Relaxed structures: C2/c CaGa4O7(100) on Ibam SiSe2(110)

2 cells of CaGa4O7(100) on 3 of SiSe2(110), with [01-1] along [1-13]; the film is strained by +1.1% and −3.7% in the plane and +1.6% along its normal. The learned potential PET-MAD placed the film on the substrate, for up to three pairs of terminations. DFT then relaxed up to 6 Å on each side of the interface, with the rest of the substrate held and the rest of the film rigid, and the same atoms of each slab alone.

The interface (12 Ca, 48 Ga, 84 O, 48 Se and 24 Si atoms), relaxed in r2SCAN+rVV10:
216
Lattice="-8.7762 -5.68 0 8.7762 -5.68 0 0 0 51.84" pbc="T T F"
Se -0.017 -7.787 6.52
Se -2.943 -2.107 6.52
Se 2.908 -2.107 6.52
Se -2.945 -5.8 7.86
Se 2.906 -5.8 7.86
Se -0.019 -0.119 7.86
Si -4.407 -7.507 8.244
Si -1.481 -7.507 8.243
Si 1.444 -7.507 8.244
Si 4.37 -7.507 8.243
Si -1.481 -1.827 8.244
Si 1.444 -1.827 8.243
Se -2.946 -9.222 8.595
Se 2.905 -9.222 8.595
Se -0.021 -3.542 8.595
Se -5.869 -7.226 9.971
Se -0.018 -7.226 9.971
Se 5.833 -7.226 9.971
Se 0 -11.023 11.64
Se -2.925 -5.343 11.64
Se 2.925 -5.343 11.64
Se -2.925 -8.992 12.906
Se 2.925 -8.992 12.906
Se 0 -3.312 12.906
Si -7.313 -5.006 13.362
Si -4.388 -5.006 13.362
Si -1.463 -5.006 13.362
Si 1.463 -5.006 13.362
Si 4.388 -5.006 13.362
Si 7.313 -5.006 13.362
Se -5.851 -6.699 13.818
Se 0 -6.699 13.818
Se 5.851 -6.699 13.818
Se 0 -10.349 15.083
Se -2.925 -4.669 15.083
Se 2.925 -4.669 15.083
Se -2.925 -8.52 16.739
Se 2.925 -8.52 16.739
Se 0 -2.84 16.739
Se -5.851 -6.489 18.005
Se 0 -6.489 18.005
Se 5.851 -6.489 18.005
Si -4.388 -8.183 18.46
Si -1.463 -8.183 18.46
Si 1.463 -8.183 18.46
Si 4.388 -8.183 18.46
Si -1.463 -2.503 18.46
Si 1.463 -2.503 18.46
Se 0 -9.877 18.916
Se -2.925 -4.196 18.916
Se 2.925 -4.196 18.916
Se -2.925 -7.846 20.182
Se 2.925 -7.846 20.182
Se 0 -2.166 20.182
Se -0.006 -6.123 21.84
Se 5.929 -6.084 21.84
Se -5.858 -6.101 21.945
Se 2.965 -4.147 23.143
Se -2.938 -4.2 23.305
Se 0.022 -9.79 23.509
Si 1.522 -5.85 23.523
Si -1.456 -5.898 23.585
Si 4.42 -5.868 23.554
Si -4.363 -5.948 23.674
Si -7.273 -5.847 23.721
Si 7.268 -5.828 23.669
Se -2.865 -7.641 24.014
Se 2.943 -7.567 23.957
Se -0.011 -1.881 23.984
Se 0.059 -5.559 25.28
Se -5.79 -5.729 25.419
Se 5.781 -5.656 25.353
O 1.913 -8.901 26.876
O 1.976 -3.294 26.862
Ca -0.263 -8.213 27.069
Ca -0.204 -2.524 27.121
O -2.295 -3.592 27.624
O -2.324 -9.273 27.654
O -4.346 -6.942 27.765
O 4.415 -6.943 27.76
Ga 2.9 -7.814 28.001
O -1.473 -6.625 28.014
O 7.293 -6.618 27.991
Ga 2.926 -2.158 27.986
Ga -6.978 -4.63 28.201
Ga 1.81 -4.635 28.22
Ga -2.902 -2.067 28.433
Ga -2.897 -7.733 28.46
O 0.125 -9.809 28.61
Ga -1.494 -4.913 28.596
Ga 7.266 -4.918 28.608
O -7.051 -6.476 28.686
O 1.734 -6.458 28.721
O 0.142 -4.113 28.657
O -5.656 -3.673 29.104
O 3.128 -3.667 29.125
O -2.863 -7.949 30.347
O -2.859 -2.274 30.328
O -1.974 -5.131 30.377
O 6.803 -5.133 30.386
Ga -7.414 -6.493 30.633
Ga 1.365 -6.488 30.654
Ga 2.886 -9.314 30.93
Ga 2.888 -3.627 30.946
O -0.093 -7.367 31.284
Ga 6.994 -6.753 31.293
Ga -1.779 -6.744 31.294
O -7.281 -4.79 31.307
O 1.507 -4.791 31.336
O -0.094 -1.691 31.272
O 2.674 -7.561 31.373
Ga -2.849 -3.848 31.352
Ga 5.927 -3.848 31.358
O 2.67 -1.871 31.375
O -4.495 -4.405 31.75
O 4.283 -4.401 31.762
O -1.932 -9.124 32.87
Ca 0.368 -9.149 32.869
Ca -4.891 -6.301 32.871
O -2.595 -6.33 32.872
Ca 3.885 -6.301 32.871
O 6.182 -6.33 32.872
Ca 0.368 -3.469 32.869
O -1.932 -3.445 32.87
O -0.075 -10.911 34.332
O -4.472 -8.071 34.329
O 4.304 -8.071 34.329
O -0.075 -5.231 34.332
Ga -2.802 -8.715 34.423
O 1.526 -7.839 34.356
Ga -1.738 -5.886 34.421
Ga 7.038 -5.886 34.421
O -6.064 -4.989 34.354
O 2.712 -4.989 34.354
Ga -2.802 -3.035 34.423
O 1.526 -2.159 34.356
Ga 2.859 -8.954 34.972
Ga -7.396 -6.119 34.958
Ga 1.38 -6.119 34.958
Ga 2.859 -3.274 34.972
O -2.833 -4.681 35.338
O 5.944 -4.681 35.338
O -1.712 -7.515 35.353
O -1.712 -1.835 35.353
O 2.699 -9.066 36.839
O -7.207 -6.231 36.823
O 1.569 -6.231 36.823
O 2.699 -3.386 36.839
Ga -1.518 -7.634 37.217
Ga -2.996 -4.798 37.205
Ga 5.78 -4.798 37.205
Ga -1.518 -1.954 37.217
O -2.851 -8.764 37.823
O -0.063 -8.521 37.838
Ga 1.6 -7.862 37.752
O -1.665 -5.914 37.823
O 7.111 -5.914 37.823
O -4.443 -5.683 37.842
O 4.333 -5.683 37.842
Ga -6.112 -5.034 37.751
Ga 2.665 -5.034 37.751
O -2.851 -3.084 37.823
O -0.063 -2.841 37.838
Ga 1.6 -2.181 37.752
Ca -0.503 -10.28 39.305
Ca -4.02 -7.448 39.303
O 2.456 -7.424 39.304
Ca 4.756 -7.448 39.303
O -6.983 -4.629 39.305
Ca -0.503 -4.6 39.305
O 1.794 -4.629 39.305
O 2.456 -1.744 39.304
O -4.427 -3.686 40.394
O 4.349 -3.686 40.394
O -1.668 -8.901 40.815
O -2.799 -6.153 40.814
O 5.977 -6.153 40.814
Ga -6.049 -4.281 40.825
Ga 2.727 -4.281 40.825
O -1.669 -3.221 40.815
Ga 1.641 -7.053 40.891
O -0.023 -6.366 40.95
Ga 1.641 -1.373 40.891
O -0.024 -0.686 40.95
Ga -3.018 -4.398 41.248
Ga 5.758 -4.397 41.248
Ga -1.505 -7.228 41.548
Ga -1.505 -1.548 41.548
O 1.828 -8.68 41.778
O -6.036 -5.86 41.833
O 2.74 -5.859 41.833
O 1.828 -2.999 41.778
O -3.317 -4.3 43.063
O 5.459 -4.3 43.063
O -0.38 -9.589 43.428
O -0.38 -3.909 43.428
Ga 1.313 -8.914 43.543
O -1.839 -7.174 43.525
Ga 1.313 -3.234 43.543
O -1.839 -1.494 43.525
Ga -6.035 -6.098 43.734
Ga 2.741 -6.098 43.734
Ga -2 -9.023 43.999
Ga -1.999 -3.343 43.999
O 1.337 -7.228 44.155
Ga -3.119 -5.82 44.194
Ga 5.657 -5.82 44.194
O 1.337 -1.548 44.155
O -4.544 -6.819 44.406
O 4.232 -6.819 44.406
O -6.747 -4.598 44.491
O 2.029 -4.598 44.491
Ca -0.064 -5.654 44.783
Ca 8.712 -5.654 44.783
O -2.131 -4.719 45.311
O 6.645 -4.719 45.311

The strained slab of C2/c CaGa4O7(100) alone (12 Ca, 48 Ga and 84 O atoms), relaxed in r2SCAN+rVV10:
144
Lattice="-8.7762 -5.68 0 8.7762 -5.68 0 0 0 32" pbc="T T F"
O 1.988 -9.026 6.777
O 1.988 -3.346 6.777
Ca -0.084 -8.1 7.273
Ca -0.083 -2.42 7.274
O -2.173 -9.162 7.589
O -2.172 -3.482 7.589
O -4.365 -6.938 7.679
O 4.411 -6.938 7.679
Ga 2.978 -7.925 7.896
O -1.468 -6.529 7.928
O 7.308 -6.529 7.928
Ga 2.978 -2.245 7.896
Ga -6.918 -4.718 8.102
Ga 1.859 -4.718 8.101
Ga -2.874 -7.659 8.353
Ga -2.874 -1.979 8.353
Ga -1.45 -4.842 8.547
Ga 7.326 -4.842 8.547
O -7.071 -6.568 8.562
O 1.705 -6.567 8.562
O 0.235 -9.83 8.653
O 0.236 -4.15 8.653
O -5.598 -3.761 9.027
O 3.179 -3.761 9.027
O -2.873 -7.902 10.25
O -2.874 -2.222 10.25
O -1.961 -5.082 10.31
O 6.814 -5.082 10.31
Ga -7.411 -6.519 10.543
Ga 1.365 -6.519 10.543
Ga 2.89 -9.346 10.844
Ga 2.89 -3.666 10.844
O -0.11 -7.382 11.148
O -0.11 -1.702 11.148
Ga -1.78 -6.709 11.201
Ga 6.996 -6.708 11.201
Ga -2.856 -9.479 11.265
O 2.67 -7.588 11.265
O -7.249 -4.84 11.258
O 1.527 -4.84 11.258
Ga -2.856 -3.799 11.265
O 2.67 -1.908 11.266
O -4.482 -4.393 11.688
O 4.294 -4.393 11.688
Ca 0.371 -9.151 12.783
O -1.93 -9.127 12.783
Ca -4.889 -6.303 12.784
O -2.592 -6.332 12.785
Ca 3.887 -6.303 12.784
O 6.184 -6.332 12.785
Ca 0.371 -3.471 12.783
O -1.929 -3.447 12.783
O -0.072 -10.913 14.245
O -4.47 -8.073 14.242
O 4.306 -8.073 14.242
O -0.072 -5.233 14.245
Ga -2.8 -8.717 14.336
O 1.528 -7.841 14.269
Ga -1.736 -5.888 14.334
Ga 7.04 -5.888 14.334
O -6.061 -4.991 14.267
O 2.715 -4.991 14.267
Ga -2.799 -3.037 14.336
O 1.528 -2.161 14.269
Ga 2.861 -8.956 14.885
Ga -7.394 -6.121 14.871
Ga 1.382 -6.121 14.871
Ga 2.861 -3.276 14.885
O -1.71 -7.517 15.266
O -2.83 -4.684 15.251
O 5.946 -4.684 15.251
O -1.71 -1.837 15.266
O -7.205 -6.233 16.736
O 1.571 -6.233 16.736
O 2.702 -9.068 16.752
O 2.702 -3.388 16.752
Ga -1.516 -7.636 17.13
Ga -2.993 -4.8 17.118
Ga 5.783 -4.8 17.118
Ga -1.516 -1.956 17.13
O -2.849 -8.766 17.736
Ga 1.603 -7.864 17.666
O -1.662 -5.916 17.736
O 7.114 -5.916 17.736
Ga -6.109 -5.036 17.664
Ga 2.667 -5.036 17.664
O -2.849 -3.086 17.736
Ga 1.603 -2.183 17.666
O -0.06 -8.523 17.751
O -4.44 -5.685 17.755
O 4.336 -5.685 17.755
O -0.06 -2.843 17.751
Ca -0.501 -10.282 19.218
Ca -4.017 -7.45 19.216
Ca 4.759 -7.45 19.216
O 2.459 -7.426 19.217
O -6.98 -4.631 19.218
Ca -0.501 -4.602 19.218
O 1.796 -4.631 19.218
O 2.459 -1.746 19.217
O -4.424 -3.688 20.307
O 4.352 -3.688 20.307
O -1.666 -8.903 20.728
O -2.797 -6.155 20.727
O 5.979 -6.155 20.727
Ga -6.047 -4.283 20.738
Ga 2.729 -4.283 20.738
O -1.666 -3.223 20.728
Ga 1.643 -7.055 20.804
Ga 1.643 -1.375 20.804
O -0.021 -6.368 20.863
O -0.021 -0.688 20.863
Ga -3.016 -4.399 21.161
Ga 5.76 -4.4 21.161
Ga -1.503 -7.23 21.461
Ga -1.503 -1.55 21.461
O 1.831 -8.682 21.691
O -6.034 -5.862 21.746
O 2.742 -5.862 21.746
O 1.831 -3.001 21.691
O -3.314 -4.302 22.976
O 5.462 -4.302 22.976
O -0.378 -9.591 23.341
O -0.378 -3.911 23.341
O -1.837 -7.176 23.438
O -1.837 -1.496 23.438
Ga 1.315 -8.916 23.456
Ga 1.315 -3.236 23.456
Ga -6.032 -6.1 23.647
Ga 2.744 -6.1 23.647
Ga -1.997 -9.025 23.912
Ga -1.997 -3.345 23.912
O 1.339 -7.23 24.068
Ga -3.117 -5.822 24.108
Ga 5.659 -5.822 24.108
O 1.339 -1.55 24.068
O -4.542 -6.821 24.32
O 4.234 -6.821 24.32
O -6.745 -4.6 24.404
O 2.032 -4.6 24.404
Ca -0.062 -5.656 24.697
Ca 8.714 -5.656 24.697
O -2.129 -4.721 25.224
O 6.647 -4.721 25.224

The interface (12 Ca, 48 Ga, 84 O, 48 Se and 24 Si atoms), relaxed in r2SCAN+rVV10:
216
Lattice="-8.7762 -5.68 0 8.7762 -5.68 0 0 0 51.2" pbc="T T F"
Se -0.017 -7.787 6.58
Se -2.943 -2.107 6.58
Se 2.908 -2.107 6.58
Se -2.945 -5.8 7.92
Se 2.906 -5.8 7.92
Se -0.019 -0.119 7.92
Si -4.407 -7.507 8.304
Si -1.481 -7.507 8.303
Si 1.444 -7.507 8.304
Si 4.37 -7.507 8.303
Si -1.481 -1.827 8.304
Si 1.444 -1.827 8.303
Se -2.946 -9.222 8.655
Se 2.905 -9.222 8.655
Se -0.021 -3.542 8.655
Se -5.869 -7.226 10.031
Se -0.018 -7.226 10.031
Se 5.833 -7.226 10.031
Se 0 -11.023 11.7
Se -2.925 -5.343 11.7
Se 2.925 -5.343 11.7
Se -2.925 -8.992 12.965
Se 2.925 -8.992 12.965
Se 0 -3.312 12.965
Si -7.313 -5.006 13.421
Si -4.388 -5.006 13.421
Si -1.463 -5.006 13.421
Si 1.463 -5.006 13.421
Si 4.388 -5.006 13.421
Si 7.313 -5.006 13.421
Se -5.851 -6.699 13.877
Se 0 -6.699 13.877
Se 5.851 -6.699 13.877
Se 0 -10.349 15.142
Se -2.925 -4.669 15.142
Se 2.925 -4.669 15.142
Se -2.925 -8.52 16.799
Se 2.925 -8.52 16.799
Se 0 -2.84 16.799
Se -5.851 -6.489 18.064
Se 0 -6.489 18.064
Se 5.851 -6.489 18.064
Si -4.388 -8.183 18.52
Si -1.463 -8.183 18.52
Si 1.463 -8.183 18.52
Si 4.388 -8.183 18.52
Si -1.463 -2.503 18.52
Si 1.463 -2.503 18.52
Se 0 -9.877 18.976
Se -2.925 -4.196 18.976
Se 2.925 -4.196 18.976
Se -2.925 -7.846 20.241
Se 2.925 -7.846 20.241
Se 0 -2.166 20.241
Se -0.086 -6.016 21.741
Se 5.916 -5.962 21.853
Se -5.881 -5.934 21.872
Se 2.953 -3.89 22.871
Se -2.963 -3.902 23.127
Se -0.005 -9.496 23.206
Si 1.437 -5.522 23.374
Si -1.437 -5.567 23.543
Si 4.358 -5.576 23.478
Si -7.392 -5.577 23.552
Si -4.356 -5.637 23.551
Si 7.314 -5.524 23.615
Se 2.853 -7.209 24.049
Se -2.886 -7.274 24.102
Se -0.035 -1.562 24.065
Se 0.088 -4.983 25.085
Se 5.748 -5.32 25.276
Se -5.857 -5.181 25.253
O 7.747 -5.157 26.962
O 0.123 -7.944 27.053
O 0.154 -2.397 27.144
O -1.486 -5.164 27.296
Ga -5.772 -6.623 27.473
Ga 4.712 -3.846 27.521
O 3.278 -2.724 27.618
Ga 2.868 -6.685 27.712
Ga -0.907 -9.229 27.792
Ga -4.071 -3.8 27.819
O 3.198 -8.434 27.901
Ga -0.229 -6.371 27.858
O 4.311 -5.565 27.939
Ga -1.023 -3.521 27.92
Ga -0.104 -0.753 27.857
O -2.656 -8.596 28.014
O 1.493 -5.625 27.971
O -4.357 -5.547 27.977
O -2.713 -2.717 28.009
O -7.169 -5.783 28.16
Ca 1.979 -3.824 29.39
Ca 1.939 -9.65 29.541
O -0.261 -9.412 29.534
Ca -3.059 -6.786 29.473
Ca 5.655 -6.7 29.539
O -0.906 -0.865 29.542
O -0.862 -6.559 29.591
O -0.244 -3.692 29.598
O -4.392 -8.055 30.863
O 4.417 -8.05 30.901
O 1.675 -7.822 30.895
O 3.203 -5.201 30.874
O -2.808 -4.961 30.86
O 5.969 -4.963 30.942
O 1.65 -2.142 30.907
Ga -1.095 -10.098 30.991
Ga -0.025 -7.26 31.023
O -5.569 -5.191 30.963
Ga -1.092 -4.43 31.016
Ga -0.06 -1.588 30.984
Ga -5.701 -6.919 31.542
Ga 3.09 -6.911 31.543
Ga 4.521 -4.074 31.548
Ga -4.22 -4.081 31.563
O -0.001 -11.278 31.937
O -1.136 -8.436 31.937
O -1.166 -2.75 31.939
O 0 -5.6 31.958
O -5.518 -6.842 33.402
O 3.258 -6.842 33.402
O -4.388 -4.007 33.418
O 4.389 -4.007 33.418
Ga 0.171 -11.119 33.795
Ga -1.307 -8.275 33.783
Ga 0.171 -5.439 33.795
Ga -1.307 -2.595 33.783
Ga -4.422 -8.039 34.33
Ga 4.354 -8.039 34.33
Ga -5.487 -5.211 34.331
Ga 3.289 -5.211 34.331
O 1.627 -10.232 34.416
O -1.162 -9.989 34.402
O -2.754 -7.39 34.421
O 6.023 -7.39 34.421
O 0.024 -7.159 34.402
O 1.626 -4.552 34.416
O -1.162 -4.309 34.402
O 0.024 -1.479 34.402
Ca 1.186 -8.473 35.884
O 3.483 -8.444 35.884
O -4.631 -5.649 35.883
Ca -2.331 -5.624 35.882
O 4.145 -5.649 35.883
Ca 6.446 -5.624 35.882
Ca 1.186 -2.793 35.884
O 3.483 -2.764 35.884
O -2.773 -9.543 37.344
O -7.171 -6.703 37.342
O 1.605 -6.703 37.342
O -2.773 -3.862 37.344
O 0.013 -9.785 37.367
O -1.173 -6.934 37.369
Ga -5.501 -6.059 37.436
Ga 3.275 -6.059 37.436
O 0.013 -4.105 37.367
Ga -4.437 -3.208 37.434
Ga 4.339 -3.208 37.434
O -1.173 -1.254 37.369
Ga -1.319 -8.655 37.971
Ga 0.16 -5.82 37.985
Ga -1.319 -2.975 37.971
Ga 0.16 -0.14 37.985
O -4.411 -7.259 38.365
O 4.365 -7.259 38.365
O -5.532 -4.412 38.351
O 3.244 -4.412 38.351
O -1.13 -8.543 39.836
O -1.13 -2.862 39.836
O 0 -5.708 39.851
O 0 -0.028 39.851
Ga -4.257 -7.23 40.233
Ga 4.519 -7.23 40.233
Ga -5.671 -4.389 40.224
Ga 3.105 -4.388 40.224
Ga -0.038 -9.697 40.804
Ga -1.108 -6.861 40.801
Ga -0.038 -4.017 40.804
Ga -1.109 -1.181 40.801
O 1.687 -9.179 40.901
O -2.832 -6.341 40.891
O 5.944 -6.341 40.891
O -5.595 -6.11 40.86
O 3.181 -6.11 40.86
O 1.687 -3.499 40.901
O -4.329 -3.275 40.857
O 4.447 -3.275 40.857
O -0.835 -10.52 42.205
O -0.318 -7.685 42.205
O -0.835 -4.84 42.205
O -0.318 -2.005 42.205
Ca 1.873 -7.387 42.301
Ca -3.028 -4.554 42.299
Ca 5.748 -4.554 42.299
Ca 1.873 -1.707 42.301
O -2.695 -8.505 43.812
O -7.244 -5.663 43.822
O 1.532 -5.664 43.822
O -2.695 -2.825 43.812
O 3.226 -8.566 43.864
O -4.392 -5.73 43.853
O 4.384 -5.73 43.853
O 3.226 -2.886 43.864
Ga -0.189 -10.594 43.982
Ga -0.975 -7.755 43.978
Ga -4.088 -7.479 44.029
Ga 4.688 -7.479 44.029
Ga -0.189 -4.914 43.982
Ga -5.849 -4.637 44.026
Ga 2.928 -4.637 44.026
Ga -0.975 -2.075 43.978
O 0.181 -8.964 44.635
O -1.353 -6.123 44.626
O 7.423 -6.123 44.626
O 0.181 -3.284 44.635

The strained slab of C2/c CaGa4O7(100) alone (12 Ca, 48 Ga and 84 O atoms), relaxed in r2SCAN+rVV10:
144
Lattice="-8.7762 -5.68 0 8.7762 -5.68 0 0 0 30.72" pbc="T T F"
O 0.217 -8.017 6.609
O -1.323 -5.177 6.606
O 7.454 -5.177 6.606
O 0.217 -2.337 6.609
Ga -0.937 -9.231 7.27
Ga -5.845 -6.708 7.267
Ga 2.931 -6.708 7.267
Ga -0.17 -6.391 7.27
Ga -4.038 -3.869 7.269
Ga 4.739 -3.869 7.269
Ga -0.937 -3.551 7.27
Ga -0.17 -0.711 7.27
O -2.662 -8.49 7.439
O 3.264 -8.458 7.372
O -7.22 -5.649 7.435
O -4.37 -5.618 7.376
O 1.556 -5.649 7.435
O 4.406 -5.618 7.376
O -2.662 -2.81 7.439
O 3.264 -2.778 7.372
Ca 1.908 -9.606 8.945
Ca 1.908 -3.926 8.945
O -0.283 -9.327 9.037
Ca -3.016 -6.769 8.951
Ca 5.76 -6.769 8.951
O -0.825 -6.483 9.037
O -0.283 -3.647 9.037
O -0.825 -0.803 9.037
O 1.703 -7.797 10.306
O -2.814 -4.961 10.317
O 5.963 -4.961 10.317
O 1.703 -2.117 10.306
Ga -1.081 -10.154 10.44
O -4.321 -8.037 10.365
O 4.455 -8.037 10.365
Ga -0.029 -7.31 10.44
O -5.564 -5.193 10.362
O 3.212 -5.193 10.362
Ga -1.081 -4.473 10.44
Ga -0.029 -1.63 10.44
Ga -5.66 -6.914 11
Ga 3.116 -6.914 11
Ga -4.226 -4.076 11.011
Ga 4.55 -4.076 11.011
O 0.006 -11.315 11.409
O -1.122 -8.473 11.4
O 0.006 -5.635 11.409
O -1.122 -2.792 11.4
O -5.508 -6.867 12.859
O 3.268 -6.867 12.859
O -4.378 -4.032 12.875
O 4.398 -4.032 12.875
Ga -1.297 -8.3 13.24
Ga -1.297 -2.62 13.24
Ga 0.18 -11.144 13.252
Ga 0.18 -5.464 13.252
Ga -4.413 -8.064 13.787
Ga 4.363 -8.064 13.787
Ga -5.477 -5.237 13.788
Ga 3.299 -5.237 13.788
O 1.636 -10.257 13.874
O -1.152 -10.014 13.859
O -2.744 -7.415 13.878
O 6.032 -7.415 13.878
O 0.034 -7.184 13.859
O 1.636 -4.577 13.874
O -1.152 -4.334 13.859
O 0.034 -1.504 13.859
Ca 1.195 -8.498 15.341
O 3.492 -8.469 15.341
O -4.621 -5.674 15.34
O 4.155 -5.674 15.34
Ca -2.321 -5.649 15.339
Ca 6.455 -5.65 15.339
Ca 1.195 -2.818 15.341
O 3.492 -2.789 15.341
O 0.023 -9.81 16.824
O -2.764 -9.568 16.801
O -1.164 -6.959 16.826
O 1.614 -6.728 16.799
O 0.023 -4.13 16.824
O -2.764 -3.888 16.801
O -1.164 -1.279 16.826
O 1.614 -1.048 16.799
Ga -5.491 -6.084 16.893
Ga 3.285 -6.084 16.893
Ga -4.428 -3.233 16.89
Ga 4.349 -3.233 16.89
Ga -1.31 -8.68 17.428
Ga 0.169 -5.845 17.442
Ga -1.31 -3 17.428
Ga 0.169 -0.165 17.442
O -4.401 -7.284 17.822
O 4.375 -7.284 17.822
O -5.522 -4.437 17.808
O 3.254 -4.437 17.808
O -1.12 -8.568 19.293
O 0.01 -5.733 19.308
O -1.12 -2.888 19.293
O 0.01 -0.053 19.308
Ga -4.247 -7.255 19.69
Ga 4.529 -7.255 19.69
Ga -5.661 -4.414 19.681
Ga 3.115 -4.414 19.681
Ga -0.029 -9.723 20.261
Ga -1.099 -6.886 20.258
O -2.823 -6.366 20.348
O 5.953 -6.366 20.348
O -5.586 -6.135 20.317
O 3.19 -6.135 20.317
Ga -0.029 -4.043 20.261
O -4.32 -3.3 20.314
O 4.456 -3.3 20.314
Ga -1.099 -1.206 20.258
O 1.696 -9.204 20.358
O 1.696 -3.524 20.358
O -0.826 -10.546 21.662
O -0.309 -7.71 21.662
O -0.826 -4.865 21.662
O -0.309 -2.03 21.662
Ca 1.883 -7.412 21.758
Ca -3.018 -4.58 21.756
Ca 5.758 -4.58 21.756
Ca 1.883 -1.732 21.758
O 3.236 -8.591 23.322
O -2.685 -8.53 23.269
O -4.383 -5.755 23.311
O 4.394 -5.755 23.311
O -7.235 -5.689 23.279
O 1.541 -5.689 23.279
O 3.236 -2.911 23.322
O -2.685 -2.85 23.269
Ga -0.179 -10.619 23.439
Ga -0.966 -7.78 23.435
Ga -0.179 -4.939 23.439
Ga -0.966 -2.1 23.435
Ga -4.079 -7.505 23.486
Ga 4.697 -7.505 23.486
Ga -5.839 -4.662 23.483
Ga 2.937 -4.662 23.483
O 0.19 -8.989 24.092
O -1.343 -6.149 24.083
O 7.433 -6.149 24.083
O 0.19 -3.309 24.092
